Relaxed structures from a DFT study of an adlayer of SiF on Co/Si-terminated CoSi(100)

They can include metastable forms and reference structures, such as a clean host or a free molecule. Learned potentials proposed many of the starting structures, and made any amorphous part.

A slab (Co48F6Si54), relaxed in rev-vdW-DF2 with the first 48 atoms held:
108
Lattice="12.4992 0 0 -3.1248 9.3744 0 0 0 25" pbc="T T F"
Co 0 2.219 6
Co 6.25 2.219 6
Co 3.125 5.344 6
Co 9.374 5.344 6
Co 0 8.469 6
Co 6.25 8.469 6
Si 0.983 0 6.055
Si 7.232 0 6.055
Si 4.107 3.125 6.055
Si 10.357 3.125 6.055
Si 0.983 6.25 6.055
Si 7.232 6.25 6.055
Si 4.687 0.58 6.874
Si 10.937 0.58 6.874
Co 2.468 1.562 6.929
Co 8.718 1.562 6.929
Si 1.562 3.704 6.874
Si 7.812 3.704 6.874
Co -0.657 4.687 6.929
Co 5.593 4.687 6.929
Si -1.562 6.829 6.874
Si 4.687 6.829 6.874
Co 2.468 7.812 6.929
Co 8.718 7.812 6.929
Co 4.687 2.468 8.21
Co 10.937 2.468 8.21
Co 1.562 5.593 8.21
Co 7.812 5.593 8.21
Co -1.562 8.718 8.21
Co 4.687 8.718 8.21
Si 0.58 1.562 8.264
Si 6.829 1.562 8.264
Si 3.704 4.687 8.264
Si 9.954 4.687 8.264
Si 0.58 7.812 8.264
Si 6.829 7.812 8.264
Co 5.344 0 9.139
Co 11.594 0 9.139
Si 3.125 0.983 9.084
Si 9.374 0.983 9.084
Co 2.219 3.125 9.139
Co 8.469 3.125 9.139
Si 0 4.107 9.084
Si 6.25 4.107 9.084
Co -0.906 6.25 9.139
Co 5.344 6.25 9.139
Si 3.125 7.232 9.084
Si 9.374 7.232 9.084
Co 0.001 2.227 10.427
Co 6.256 2.227 10.421
Co 3.128 5.337 10.435
Co 9.379 5.338 10.415
Co -0.011 8.452 10.405
Co 6.241 8.459 10.426
Si 0.97 0.017 10.485
Si 7.23 0.002 10.513
Si 4.096 3.132 10.498
Si 10.35 3.133 10.507
Si 0.991 6.222 10.488
Si 7.237 6.238 10.476
Si 4.675 0.571 11.259
Si 10.922 0.581 11.315
Co 2.455 1.529 11.324
Co 8.701 1.549 11.348
Si 1.556 3.681 11.319
Si 7.807 3.705 11.314
Co -0.649 4.695 11.345
Si -1.558 6.82 11.288
Si 4.704 6.819 11.315
Co 2.537 7.766 11.307
Co 8.768 7.788 11.289
Co 5.606 4.688 11.369
Co 4.654 2.413 12.591
Co 10.925 2.474 12.622
Co 7.934 5.642 12.639
Si 0.61 7.838 12.589
Co 1.622 5.582 12.683
Si 6.879 7.839 12.659
Co -1.533 8.72 12.66
Co 4.721 8.683 12.746
Si 0.575 1.542 12.884
Si 6.844 1.506 12.878
Si 3.747 4.647 12.867
Si 10.052 4.667 12.926
Co 2.168 3.074 13.432
Co 2.187 9.259 13.403
Co 8.345 3.202 13.464
Si 6.143 3.84 13.468
Si 0.018 4.018 13.5
Co -0.831 6.296 13.542
Si 3.14 7.146 13.542
Si 9.438 7.161 13.473
Co 8.489 9.232 13.45
Si 3.165 0.951 13.568
Si 9.327 1.091 13.61
Co 5.415 6.241 13.566
Si 7.189 5.482 14.697
Si 1.016 6.179 14.892
Si -0.988 8.146 14.895
Si 5.375 8.006 14.979
Si 1.336 8.598 15.31
Si 7.398 9.149 15.319
F 1.248 5.24 16.189
F 7.81 5.596 16.17
F 4.361 8.081 16.242
F -1.927 8.239 16.21
F 10.833 0.379 16.775
F 1.704 9.121 16.785

A slab (Co48F6Si54), relaxed in rev-vdW-DF2 with the first 48 atoms held:
108
Lattice="12.4992 0 0 -3.1248 9.3744 0 0 0 25" pbc="T T F"
Co 0 2.219 6
Co 6.25 2.219 6
Co 3.125 5.344 6
Co 9.374 5.344 6
Co 0 8.469 6
Co 6.25 8.469 6
Si 0.983 0 6.055
Si 7.232 0 6.055
Si 4.107 3.125 6.055
Si 10.357 3.125 6.055
Si 0.983 6.25 6.055
Si 7.232 6.25 6.055
Si 4.687 0.58 6.874
Si 10.937 0.58 6.874
Co 2.468 1.562 6.929
Co 8.718 1.562 6.929
Si 1.562 3.704 6.874
Si 7.812 3.704 6.874
Co -0.657 4.687 6.929
Co 5.593 4.687 6.929
Si -1.562 6.829 6.874
Si 4.687 6.829 6.874
Co 2.468 7.812 6.929
Co 8.718 7.812 6.929
Co 4.687 2.468 8.21
Co 10.937 2.468 8.21
Co 1.562 5.593 8.21
Co 7.812 5.593 8.21
Co -1.562 8.718 8.21
Co 4.687 8.718 8.21
Si 0.58 1.562 8.264
Si 6.829 1.562 8.264
Si 3.704 4.687 8.264
Si 9.954 4.687 8.264
Si 0.58 7.812 8.264
Si 6.829 7.812 8.264
Co 5.344 0 9.139
Co 11.594 0 9.139
Si 3.125 0.983 9.084
Si 9.374 0.983 9.084
Co 2.219 3.125 9.139
Co 8.469 3.125 9.139
Si 0 4.107 9.084
Si 6.25 4.107 9.084
Co -0.906 6.25 9.139
Co 5.344 6.25 9.139
Si 3.125 7.232 9.084
Si 9.374 7.232 9.084
Co 0.008 2.226 10.419
Co 6.248 2.217 10.434
Co 9.371 5.334 10.418
Co 3.134 5.352 10.413
Co 0.003 8.476 10.413
Co 6.234 8.45 10.409
Si 0.973 0.013 10.485
Si 10.35 3.133 10.511
Si 4.106 3.15 10.502
Si 7.24 6.21 10.5
Si 0.982 6.253 10.502
Si 4.098 9.361 10.485
Si 4.689 0.607 11.298
Si 10.939 0.573 11.267
Co 2.49 1.548 11.304
Co 8.739 1.522 11.315
Si 1.562 3.668 11.302
Si 7.82 3.689 11.325
Co -0.652 4.671 11.345
Si -1.557 6.798 11.306
Si 4.667 6.82 11.313
Co 8.765 7.747 11.307
Co 5.603 4.698 11.357
Co 2.462 7.813 11.39
Co 10.953 2.441 12.607
Co 1.629 5.529 12.606
Si 6.869 7.81 12.596
Co -1.575 8.73 12.579
Si 6.876 1.502 12.696
Co 4.71 2.506 12.695
Co 7.905 5.565 12.708
Si 0.54 7.92 12.742
Co 4.702 8.695 12.683
Si 0.582 1.537 12.934
Si 3.761 4.715 12.897
Si 10.042 4.624 12.996
Co 2.184 3.073 13.427
Co 8.46 9.25 13.385
Co 5.276 0.056 13.508
Si 3.097 0.929 13.452
Co 8.457 2.983 13.484
Si 0.043 4.013 13.507
Si 6.248 4.084 13.546
Co -0.802 6.208 13.466
Si 9.465 0.914 13.58
Co 5.403 6.303 13.56
Si 3.09 7.194 13.596
Si 9.51 7.174 13.596
Si 1.035 6.273 14.732
Si 5.241 1.894 14.904
Si 7.266 6.204 14.892
Si 5.312 8.167 14.901
Si 7.477 2.522 15.341
Si 7.682 8.568 15.308
F 4.193 2.147 16.114
F 7.425 5.29 16.232
F 1.483 5.694 16.167
F 4.376 8.349 16.212
F 8.122 9.03 16.786
F 7.971 2.47 16.864

A slab (Co48F8Si56), relaxed in rev-vdW-DF2 with the first 48 atoms held:
112
Lattice="12.4992 0 0 -3.1248 9.3744 0 0 0 25" pbc="T T F"
Co 0 2.219 6
Co 6.25 2.219 6
Co 3.125 5.344 6
Co 9.374 5.344 6
Co 0 8.469 6
Co 6.25 8.469 6
Si 0.983 0 6.055
Si 7.232 0 6.055
Si 4.107 3.125 6.055
Si 10.357 3.125 6.055
Si 0.983 6.25 6.055
Si 7.232 6.25 6.055
Si 4.687 0.58 6.874
Si 10.937 0.58 6.874
Co 2.468 1.562 6.929
Co 8.718 1.562 6.929
Si 1.562 3.704 6.874
Si 7.812 3.704 6.874
Co -0.657 4.687 6.929
Co 5.593 4.687 6.929
Si -1.562 6.829 6.874
Si 4.687 6.829 6.874
Co 2.468 7.812 6.929
Co 8.718 7.812 6.929
Co 4.687 2.468 8.21
Co 10.937 2.468 8.21
Co 1.562 5.593 8.21
Co 7.812 5.593 8.21
Co -1.562 8.718 8.21
Co 4.687 8.718 8.21
Si 0.58 1.562 8.264
Si 6.829 1.562 8.264
Si 3.704 4.687 8.264
Si 9.954 4.687 8.264
Si 0.58 7.812 8.264
Si 6.829 7.812 8.264
Co 5.344 0 9.139
Co 11.594 0 9.139
Si 3.125 0.983 9.084
Si 9.374 0.983 9.084
Co 2.219 3.125 9.139
Co 8.469 3.125 9.139
Si 0 4.107 9.084
Si 6.25 4.107 9.084
Co -0.906 6.25 9.139
Co 5.344 6.25 9.139
Si 3.125 7.232 9.084
Si 9.374 7.232 9.084
Co 0.01 2.231 10.428
Co 6.24 2.216 10.431
Co 3.123 5.342 10.434
Co 9.368 5.34 10.42
Co 6.238 8.447 10.405
Co -0.008 8.458 10.423
Si 0.974 0.015 10.496
Si 4.097 3.139 10.517
Si 10.35 3.144 10.501
Si 0.987 6.237 10.496
Si 7.238 6.21 10.494
Si 4.104 9.368 10.471
Si 4.675 0.597 11.291
Si 10.934 0.586 11.257
Co 2.478 1.545 11.33
Co 8.738 1.526 11.308
Si 1.559 3.697 11.316
Si 7.813 3.684 11.315
Co -0.664 4.695 11.349
Si -1.56 6.806 11.302
Si 4.684 6.814 11.297
Co 2.5 7.815 11.348
Co 8.778 7.763 11.307
Co 5.596 4.682 11.371
Co 10.932 2.458 12.598
Si 0.601 7.846 12.631
Si 6.855 7.817 12.576
Si 6.878 1.497 12.69
Co 4.698 2.436 12.723
Co 1.628 5.595 12.683
Co 7.873 5.554 12.692
Co -1.567 8.69 12.676
Co 4.701 8.698 12.669
Si 0.556 1.56 12.893
Si 3.759 4.679 12.903
Si 10.023 4.629 12.976
Co 2.146 3.102 13.44
Co 8.447 9.256 13.37
Si 3.031 0.951 13.525
Co 8.457 2.985 13.472
Si 0.003 4.019 13.475
Si 9.387 7.131 13.541
Si 3.147 7.167 13.538
Si 9.456 0.919 13.583
Si 6.241 4.069 13.562
Co -0.856 6.282 13.563
Co 5.394 6.298 13.555
Co 2.17 9.368 13.573
Si 5.303 1.874 14.924
Si 1.005 6.046 14.884
Si 7.248 6.243 14.893
Si -0.945 8.14 14.926
Si 5.334 8.172 14.876
Si 7.514 2.547 15.346
Si 7.667 8.636 15.305
Si 1.394 8.374 15.407
F 4.244 2.138 16.123
F 1.269 5.078 16.154
F 7.42 5.343 16.238
F -1.923 8.218 16.216
F 4.42 8.296 16.209
F 7.963 9.148 16.797
F 8.005 2.558 16.87
F 1.767 8.716 16.934

A slab (Co48F8Si56), relaxed in rev-vdW-DF2 with the first 48 atoms held:
112
Lattice="12.4992 0 0 -3.1248 9.3744 0 0 0 25" pbc="T T F"
Co 0 2.219 6
Co 6.25 2.219 6
Co 3.125 5.344 6
Co 9.374 5.344 6
Co 0 8.469 6
Co 6.25 8.469 6
Si 0.983 0 6.055
Si 7.232 0 6.055
Si 4.107 3.125 6.055
Si 10.357 3.125 6.055
Si 0.983 6.25 6.055
Si 7.232 6.25 6.055
Si 4.687 0.58 6.874
Si 10.937 0.58 6.874
Co 2.468 1.562 6.929
Co 8.718 1.562 6.929
Si 1.562 3.704 6.874
Si 7.812 3.704 6.874
Co -0.657 4.687 6.929
Co 5.593 4.687 6.929
Si -1.562 6.829 6.874
Si 4.687 6.829 6.874
Co 2.468 7.812 6.929
Co 8.718 7.812 6.929
Co 4.687 2.468 8.21
Co 10.937 2.468 8.21
Co 1.562 5.593 8.21
Co 7.812 5.593 8.21
Co -1.562 8.718 8.21
Co 4.687 8.718 8.21
Si 0.58 1.562 8.264
Si 6.829 1.562 8.264
Si 3.704 4.687 8.264
Si 9.954 4.687 8.264
Si 0.58 7.812 8.264
Si 6.829 7.812 8.264
Co 5.344 0 9.139
Co 11.594 0 9.139
Si 3.125 0.983 9.084
Si 9.374 0.983 9.084
Co 2.219 3.125 9.139
Co 8.469 3.125 9.139
Si 0 4.107 9.084
Si 6.25 4.107 9.084
Co -0.906 6.25 9.139
Co 5.344 6.25 9.139
Si 3.125 7.232 9.084
Si 9.374 7.232 9.084
Co 0.007 2.221 10.438
Co 6.25 2.23 10.415
Co 3.127 5.337 10.43
Co 9.371 5.333 10.429
Co -0.015 8.45 10.41
Co 6.236 8.463 10.423
Si 0.968 0.012 10.501
Si 7.223 0.021 10.509
Si 4.1 3.132 10.508
Si 10.36 3.111 10.499
Si 0.992 6.222 10.493
Si 7.23 6.242 10.464
Si 4.676 0.591 11.261
Si 10.921 0.571 11.3
Co 2.474 1.52 11.337
Si 1.583 3.683 11.314
Si 7.8 3.687 11.306
Co 5.601 4.689 11.338
Si -1.558 6.822 11.292
Si 4.69 6.826 11.303
Co 2.527 7.774 11.306
Co 8.748 7.792 11.309
Co 8.698 1.57 11.361
Co -0.621 4.679 11.363
Co 4.721 2.462 12.614
Si 9.998 4.709 12.647
Co 7.816 5.571 12.648
Si 0.599 7.835 12.598
Co 10.97 2.431 12.67
Co 1.601 5.584 12.704
Si 6.846 7.775 12.651
Co -1.572 8.655 12.687
Co 4.697 8.732 12.712
Si 0.619 1.49 12.906
Si 6.849 1.586 12.932
Si 3.761 4.649 12.92
Co 2.196 3.063 13.422
Co 2.198 9.278 13.384
Si 9.341 0.947 13.534
Si 0.078 3.941 13.501
Si 6.223 4.052 13.511
Co 5.334 6.256 13.483
Si 3.155 7.149 13.514
Si 9.301 7.167 13.543
Co 8.409 9.252 13.467
Si 3.207 0.978 13.585
Co 8.507 3.194 13.58
Co -0.883 6.285 13.68
Si 10.403 3.012 14.883
Si 8.325 5.071 14.911
Si 1.111 6.245 14.891
Si 5.288 8.001 14.935
Si -0.93 8.306 14.88
Si 1.4 8.652 15.318
Si 7.461 8.793 15.347
Si 10.663 5.303 15.446
F 10.594 2.032 16.178
F 1.334 5.257 16.153
F 7.334 5.259 16.181
F 4.298 8.191 16.207
F -1.888 8.445 16.172
F 1.727 9.201 16.79
F 7.903 8.713 16.881
F -1.462 5.644 16.976

A slab (Co48F8Si56), relaxed in rev-vdW-DF2 with the first 48 atoms held:
112
Lattice="12.4992 0 0 -3.1248 9.3744 0 0 0 25" pbc="T T F"
Co 0 2.219 6
Co 6.25 2.219 6
Co 3.125 5.344 6
Co 9.374 5.344 6
Co 0 8.469 6
Co 6.25 8.469 6
Si 0.983 0 6.055
Si 7.232 0 6.055
Si 4.107 3.125 6.055
Si 10.357 3.125 6.055
Si 0.983 6.25 6.055
Si 7.232 6.25 6.055
Si 4.687 0.58 6.874
Si 10.937 0.58 6.874
Co 2.468 1.562 6.929
Co 8.718 1.562 6.929
Si 1.562 3.704 6.874
Si 7.812 3.704 6.874
Co -0.657 4.687 6.929
Co 5.593 4.687 6.929
Si -1.562 6.829 6.874
Si 4.687 6.829 6.874
Co 2.468 7.812 6.929
Co 8.718 7.812 6.929
Co 4.687 2.468 8.21
Co 10.937 2.468 8.21
Co 1.562 5.593 8.21
Co 7.812 5.593 8.21
Co -1.562 8.718 8.21
Co 4.687 8.718 8.21
Si 0.58 1.562 8.264
Si 6.829 1.562 8.264
Si 3.704 4.687 8.264
Si 9.954 4.687 8.264
Si 0.58 7.812 8.264
Si 6.829 7.812 8.264
Co 5.344 0 9.139
Co 11.594 0 9.139
Si 3.125 0.983 9.084
Si 9.374 0.983 9.084
Co 2.219 3.125 9.139
Co 8.469 3.125 9.139
Si 0 4.107 9.084
Si 6.25 4.107 9.084
Co -0.906 6.25 9.139
Co 5.344 6.25 9.139
Si 3.125 7.232 9.084
Si 9.374 7.232 9.084
Co 0.023 2.213 10.41
Co 6.272 2.213 10.41
Co 3.127 5.352 10.42
Co 9.377 5.352 10.42
Co 0.008 8.469 10.427
Co 6.258 8.469 10.427
Si 4.106 3.129 10.474
Si 10.356 3.129 10.474
Si 0.973 6.255 10.5
Si 7.223 6.255 10.5
Si -2.133 9.371 10.493
Si 4.117 9.37 10.493
Si 4.7 0.55 11.293
Si 10.949 0.55 11.292
Si 1.571 3.688 11.318
Si 7.82 3.688 11.318
Co -0.663 4.668 11.325
Co 5.586 4.668 11.324
Si -1.557 6.836 11.294
Si 4.692 6.836 11.294
Co 2.475 7.821 11.345
Co 8.726 7.821 11.345
Co 2.487 1.539 11.361
Co 8.737 1.539 11.36
Co 4.743 2.425 12.546
Co 10.994 2.425 12.545
Co 1.541 5.567 12.61
Co 7.791 5.568 12.609
Si 0.605 1.618 12.712
Si 6.854 1.617 12.713
Co -1.469 8.72 12.669
Co 4.78 8.72 12.67
Si 3.689 4.712 12.755
Si 9.938 4.712 12.755
Si 0.661 7.769 12.9
Si 6.91 7.769 12.899
Co -0.98 6.246 13.403
Co 5.269 6.246 13.403
Si 3.238 0.861 13.537
Si 9.488 0.861 13.537
Si 3.122 7.119 13.458
Si 9.371 7.118 13.459
Co 2.349 2.998 13.58
Co 8.598 2.998 13.579
Si 0.017 4.118 13.569
Si 6.266 4.117 13.568
Co 2.308 9.363 13.597
Co 8.559 9.363 13.596
Si 4.272 3.317 14.922
Si 10.521 3.318 14.921
Si -1.976 9.036 14.868
Si 4.273 9.035 14.87
Si 1.591 1.986 15.43
Si 7.839 1.986 15.43
Si 5.405 1.285 15.47
Si 11.655 1.286 15.468
F 4.129 4.375 16.14
F 10.376 4.375 16.14
F -1.726 8.023 16.101
F 4.52 8.022 16.102
F 5.114 0.653 16.93
F 11.364 0.655 16.928
F 2.095 2.262 16.938
F 8.341 2.264 16.938

A slab (Co48F8Si56), relaxed in rev-vdW-DF2 with the first 48 atoms held:
112
Lattice="12.4992 0 0 -3.1248 9.3744 0 0 0 25" pbc="T T F"
Co 0 2.219 6
Co 6.25 2.219 6
Co 3.125 5.344 6
Co 9.374 5.344 6
Co 0 8.469 6
Co 6.25 8.469 6
Si 0.983 0 6.055
Si 7.232 0 6.055
Si 4.107 3.125 6.055
Si 10.357 3.125 6.055
Si 0.983 6.25 6.055
Si 7.232 6.25 6.055
Si 4.687 0.58 6.874
Si 10.937 0.58 6.874
Co 2.468 1.562 6.929
Co 8.718 1.562 6.929
Si 1.562 3.704 6.874
Si 7.812 3.704 6.874
Co -0.657 4.687 6.929
Co 5.593 4.687 6.929
Si -1.562 6.829 6.874
Si 4.687 6.829 6.874
Co 2.468 7.812 6.929
Co 8.718 7.812 6.929
Co 4.687 2.468 8.21
Co 10.937 2.468 8.21
Co 1.562 5.593 8.21
Co 7.812 5.593 8.21
Co -1.562 8.718 8.21
Co 4.687 8.718 8.21
Si 0.58 1.562 8.264
Si 6.829 1.562 8.264
Si 3.704 4.687 8.264
Si 9.954 4.687 8.264
Si 0.58 7.812 8.264
Si 6.829 7.812 8.264
Co 5.344 0 9.139
Co 11.594 0 9.139
Si 3.125 0.983 9.084
Si 9.374 0.983 9.084
Co 2.219 3.125 9.139
Co 8.469 3.125 9.139
Si 0 4.107 9.084
Si 6.25 4.107 9.084
Co -0.906 6.25 9.139
Co 5.344 6.25 9.139
Si 3.125 7.232 9.084
Si 9.374 7.232 9.084
Co -0.012 2.213 10.426
Co 6.237 2.213 10.426
Co 3.13 5.355 10.423
Co 9.379 5.355 10.423
Co 0.013 8.46 10.409
Co 6.262 8.46 10.409
Si 4.098 3.142 10.507
Si 10.348 3.142 10.507
Si 0.988 6.245 10.512
Si 7.237 6.245 10.512
Si -2.145 9.357 10.475
Si 4.105 9.357 10.475
Si 4.681 0.589 11.288
Si 10.931 0.589 11.288
Co 2.498 1.548 11.29
Co 8.748 1.548 11.29
Si 1.557 3.695 11.308
Si 7.807 3.695 11.308
Co -0.661 4.662 11.35
Co 5.589 4.662 11.35
Si -1.562 6.803 11.292
Si 4.688 6.803 11.292
Co 2.469 7.818 11.395
Co 8.719 7.818 11.395
Co 1.622 5.571 12.624
Co 7.871 5.571 12.624
Co -1.563 8.69 12.585
Co 4.687 8.69 12.585
Si 0.608 1.482 12.682
Si 6.858 1.482 12.682
Co 4.703 2.45 12.704
Co 10.953 2.45 12.704
Si 0.58 7.817 12.748
Si 6.83 7.817 12.748
Si 3.736 4.647 12.947
Si 9.986 4.647 12.947
Si 3.075 0.88 13.449
Si 9.325 0.88 13.449
Co 2.186 2.981 13.47
Co 8.435 2.981 13.47
Si 0.029 4.075 13.548
Si 6.278 4.074 13.548
Co -0.83 6.188 13.462
Co 5.419 6.188 13.462
Co 5.242 0.036 13.582
Co 11.491 0.036 13.582
Si 3.277 7.088 13.59
Si 9.526 7.088 13.59
Si 5.298 1.823 14.949
Si 11.547 1.823 14.949
Si 0.181 6.498 15.31
Si 6.431 6.498 15.31
Si 1.988 8.024 15.335
Si 8.238 8.024 15.335
Si 1.221 2.642 15.364
Si 7.471 2.642 15.364
F 4.282 2.005 16.2
F 10.532 2.005 16.2
F 0.163 5.624 16.666
F 6.413 5.624 16.665
F 2.679 8.317 16.768
F 8.929 8.316 16.768
F 1.568 3.058 16.872
F 7.818 3.058 16.872

A slab (Co48F10Si58), relaxed in rev-vdW-DF2 with the first 48 atoms held:
116
Lattice="12.4992 0 0 -3.1248 9.3744 0 0 0 25" pbc="T T F"
Co 0 2.219 6
Co 6.25 2.219 6
Co 3.125 5.344 6
Co 9.374 5.344 6
Co 0 8.469 6
Co 6.25 8.469 6
Si 0.983 0 6.055
Si 7.232 0 6.055
Si 4.107 3.125 6.055
Si 10.357 3.125 6.055
Si 0.983 6.25 6.055
Si 7.232 6.25 6.055
Si 4.687 0.58 6.874
Si 10.937 0.58 6.874
Co 2.468 1.562 6.929
Co 8.718 1.562 6.929
Si 1.562 3.704 6.874
Si 7.812 3.704 6.874
Co -0.657 4.687 6.929
Co 5.593 4.687 6.929
Si -1.562 6.829 6.874
Si 4.687 6.829 6.874
Co 2.468 7.812 6.929
Co 8.718 7.812 6.929
Co 4.687 2.468 8.21
Co 10.937 2.468 8.21
Co 1.562 5.593 8.21
Co 7.812 5.593 8.21
Co -1.562 8.718 8.21
Co 4.687 8.718 8.21
Si 0.58 1.562 8.264
Si 6.829 1.562 8.264
Si 3.704 4.687 8.264
Si 9.954 4.687 8.264
Si 0.58 7.812 8.264
Si 6.829 7.812 8.264
Co 5.344 0 9.139
Co 11.594 0 9.139
Si 3.125 0.983 9.084
Si 9.374 0.983 9.084
Co 2.219 3.125 9.139
Co 8.469 3.125 9.139
Si 0 4.107 9.084
Si 6.25 4.107 9.084
Co -0.906 6.25 9.139
Co 5.344 6.25 9.139
Si 3.125 7.232 9.084
Si 9.374 7.232 9.084
Co -0.005 2.211 10.429
Co 6.259 2.23 10.427
Co 3.136 5.345 10.426
Co 9.385 5.349 10.411
Co 6.242 8.448 10.445
Co -0.018 8.453 10.418
Si 0.975 0.001 10.478
Si 4.115 3.143 10.491
Si 10.355 3.136 10.512
Si 0.986 6.238 10.48
Si 7.235 6.241 10.493
Si 4.109 9.373 10.486
Si 4.674 0.599 11.268
Si 10.935 0.566 11.301
Co 2.472 1.546 11.296
Co 8.743 1.539 11.319
Si 1.56 3.69 11.293
Si 7.833 3.709 11.28
Si -1.567 6.81 11.301
Si 4.686 6.82 11.305
Co 2.499 7.827 11.339
Co 8.748 7.823 11.345
Co -0.669 4.672 11.374
Co 5.603 4.687 11.401
Co 4.752 2.442 12.618
Co 1.609 5.581 12.627
Co 7.842 5.58 12.612
Si 0.58 7.835 12.603
Co 11.008 2.411 12.676
Si 6.864 7.72 12.73
Co -1.577 8.691 12.701
Co 4.674 8.669 12.723
Si 0.635 1.52 12.778
Si 6.867 1.537 12.757
Si 3.716 4.647 12.779
Si 9.998 4.682 12.923
Co 8.522 3.044 13.418
Co 5.256 0.008 13.527
Si 3.065 0.948 13.493
Si 9.292 0.878 13.488
Co 2.239 3.044 13.471
Si 0.079 4.031 13.499
Si 9.367 7.118 13.494
Si 3.064 7.16 13.533
Si 6.423 4.012 13.599
Co 5.245 6.218 13.6
Co -0.864 6.277 13.556
Co 8.441 9.307 13.575
Si 1.009 6.129 14.841
Si 5.27 8.021 14.939
Si -0.98 8.118 14.934
Si 5.231 1.756 14.995
Si 11.478 1.79 15.001
Si 9.337 2.667 15.394
Si 4.955 4.848 15.361
Si 1.333 8.479 15.399
Si 7.393 8.806 15.438
Si 3.327 3.075 15.469
F 6.497 1.807 16.017
F 0.187 1.985 16.053
F 1.272 5.262 16.184
F -1.943 8.156 16.231
F 4.272 8.194 16.203
F 5.613 5.227 16.786
F 2.723 2.886 16.949
F 8.938 3.072 16.891
F 1.695 8.732 16.947
F 7.845 8.64 16.968

A slab (Co48F10Si58), relaxed in rev-vdW-DF2 with the first 48 atoms held:
116
Lattice="12.4992 0 0 -3.1248 9.3744 0 0 0 25" pbc="T T F"
Co 0 2.219 6
Co 6.25 2.219 6
Co 3.125 5.344 6
Co 9.374 5.344 6
Co 0 8.469 6
Co 6.25 8.469 6
Si 0.983 0 6.055
Si 7.232 0 6.055
Si 4.107 3.125 6.055
Si 10.357 3.125 6.055
Si 0.983 6.25 6.055
Si 7.232 6.25 6.055
Si 4.687 0.58 6.874
Si 10.937 0.58 6.874
Co 2.468 1.562 6.929
Co 8.718 1.562 6.929
Si 1.562 3.704 6.874
Si 7.812 3.704 6.874
Co -0.657 4.687 6.929
Co 5.593 4.687 6.929
Si -1.562 6.829 6.874
Si 4.687 6.829 6.874
Co 2.468 7.812 6.929
Co 8.718 7.812 6.929
Co 4.687 2.468 8.21
Co 10.937 2.468 8.21
Co 1.562 5.593 8.21
Co 7.812 5.593 8.21
Co -1.562 8.718 8.21
Co 4.687 8.718 8.21
Si 0.58 1.562 8.264
Si 6.829 1.562 8.264
Si 3.704 4.687 8.264
Si 9.954 4.687 8.264
Si 0.58 7.812 8.264
Si 6.829 7.812 8.264
Co 5.344 0 9.139
Co 11.594 0 9.139
Si 3.125 0.983 9.084
Si 9.374 0.983 9.084
Co 2.219 3.125 9.139
Co 8.469 3.125 9.139
Si 0 4.107 9.084
Si 6.25 4.107 9.084
Co -0.906 6.25 9.139
Co 5.344 6.25 9.139
Si 3.125 7.232 9.084
Si 9.374 7.232 9.084
Co -0.004 2.211 10.429
Co 6.259 2.23 10.427
Co 3.136 5.344 10.426
Co 9.385 5.349 10.41
Co 6.242 8.447 10.444
Co -0.019 8.453 10.418
Si 0.975 0 10.478
Si 4.114 3.143 10.491
Si 10.355 3.136 10.512
Si 0.986 6.237 10.481
Si 7.235 6.241 10.492
Si 4.109 9.372 10.486
Si 4.674 0.599 11.268
Si 10.934 0.565 11.3
Co 2.473 1.546 11.296
Co 8.742 1.538 11.318
Si 1.56 3.689 11.294
Si 7.833 3.709 11.279
Si -1.568 6.81 11.301
Si 4.685 6.82 11.305
Co 2.499 7.827 11.339
Co 8.748 7.823 11.345
Co -0.669 4.672 11.374
Co 5.603 4.687 11.401
Co 4.752 2.442 12.618
Co 1.609 5.581 12.629
Co 7.842 5.579 12.612
Si 0.58 7.835 12.603
Co 11.008 2.411 12.672
Si 6.864 7.72 12.729
Co -1.578 8.691 12.701
Co 4.674 8.67 12.724
Si 0.635 1.52 12.778
Si 6.867 1.537 12.758
Si 3.715 4.646 12.779
Si 9.998 4.683 12.924
Co 8.524 3.044 13.417
Co 5.255 0.009 13.528
Si 3.065 0.947 13.494
Si 9.292 0.88 13.487
Co 2.24 3.043 13.473
Si 0.079 4.031 13.499
Si 9.366 7.118 13.494
Si 3.064 7.161 13.532
Si 6.424 4.011 13.597
Co 5.245 6.218 13.599
Co -0.865 6.276 13.556
Co 8.44 9.309 13.576
Si 1.008 6.129 14.843
Si 5.271 8.02 14.938
Si -0.979 8.117 14.935
Si 5.236 1.756 14.996
Si 11.485 1.787 15.002
Si 9.35 2.681 15.388
Si 4.96 4.848 15.36
Si 1.334 8.478 15.4
Si 7.394 8.803 15.438
Si 3.331 3.076 15.47
F 6.504 1.807 16.017
F 0.192 1.979 16.056
F 1.27 5.26 16.184
F -1.943 8.151 16.232
F 4.273 8.189 16.204
F 5.617 5.231 16.784
F 8.965 3.127 16.877
F 1.696 8.733 16.948
F 2.728 2.889 16.951
F 7.848 8.637 16.967
